Relaxed structures: AlAs0.25P0.75/AlAs0.5625P0.4375 on GaAs(001)

Each layer is strained to the substrate's lattice, and an alloy is one quasirandom cell.

A superlattice of the two layers (Al48As21P27), relaxed in r2SCAN:
96
Lattice="7.9917 0 0 0 7.9917 0 0 0 32.6019" pbc="T T T"
Al 4.008 4.043 0.686
Al 7.981 4 0.731
Al 4.038 7.945 0.665
Al 7.948 7.988 0.711
P 2.014 4.01 2.023
P 5.978 4.008 2.042
As 2.014 7.98 2.042
P 5.976 7.979 2.049
Al 5.942 2.001 3.347
Al 2.05 2.044 3.374
Al 2.002 5.95 3.41
Al 5.989 5.99 3.383
P 4.002 2.006 4.734
As 7.986 2.006 4.713
P 4.001 5.986 4.715
P 7.986 5.985 4.708
Al 4.002 4.009 6.049
Al 3.995 7.979 6.037
Al 7.987 4.044 6.075
Al 0.001 7.942 6.063
P 2.004 4.018 7.373
P 5.988 4.019 7.371
P 2.004 7.969 7.371
P 5.988 7.969 7.37
Al 5.995 2.004 8.643
Al 1.997 1.997 8.652
Al 2.003 5.994 8.729
Al 5.989 5.987 8.721
P 4.002 5.985 10.047
P 7.986 5.985 10.048
As 4.001 2.007 10.053
As 7.987 2.006 10.054
Al 0 4.042 11.436
Al 3.996 4.048 11.429
Al 4.038 7.94 11.39
Al 7.949 7.945 11.397
P 5.989 4.018 12.749
As 2.003 7.971 12.749
P 2.004 4.02 12.763
P 5.988 7.969 12.751
Al 5.958 2.001 14.039
Al 2.036 2.033 14.085
Al 2 5.962 14.145
Al 5.991 5.99 14.098
P 4.011 1.997 15.418
As 7.979 1.997 15.437
P 4.01 5.994 15.437
P 7.977 5.995 15.437
Al 4.006 3.994 16.737
Al 4.033 0.001 16.758
Al 7.983 4.045 16.789
Al 7.952 7.943 16.809
P 5.976 7.977 18.147
As 2.015 4.009 18.169
As 5.977 4.008 18.17
As 2.013 7.978 18.164
Al 5.99 1.95 19.5
Al 5.944 6.039 19.542
Al 2.001 1.995 19.561
Al 2.049 5.997 19.603
As 4.019 1.99 20.945
As 7.968 1.99 20.942
P 4.02 6.002 20.943
As 7.97 6.002 20.936
Al 4.048 4.044 22.304
Al 7.938 3.999 22.347
Al 4.041 7.944 22.316
Al 7.945 7.988 22.358
As 2.011 4.011 23.692
P 5.978 4.01 23.698
As 2.011 7.977 23.692
P 5.978 7.977 23.7
Al 5.947 1.998 25
Al 5.99 5.994 25.043
Al 2.047 1.991 25.078
Al 2 6.001 25.121
P 4.021 1.989 26.402
As 7.97 1.99 26.402
P 4.018 6.003 26.401
P 7.968 6.004 26.399
Al 4.006 3.998 27.7
Al 7.983 4.046 27.744
Al 4.046 7.989 27.74
Al 7.94 7.943 27.783
As 2.013 4.011 29.127
As 5.979 4.01 29.131
As 2.012 7.977 29.125
P 5.979 7.976 29.142
Al 1.999 1.995 30.52
Al 5.991 1.963 30.478
Al 5.945 6.027 30.522
Al 2.049 5.997 30.563
As 4.011 1.999 31.911
As 7.976 1.999 31.911
P 4.012 5.993 31.911
As 7.978 5.992 31.908
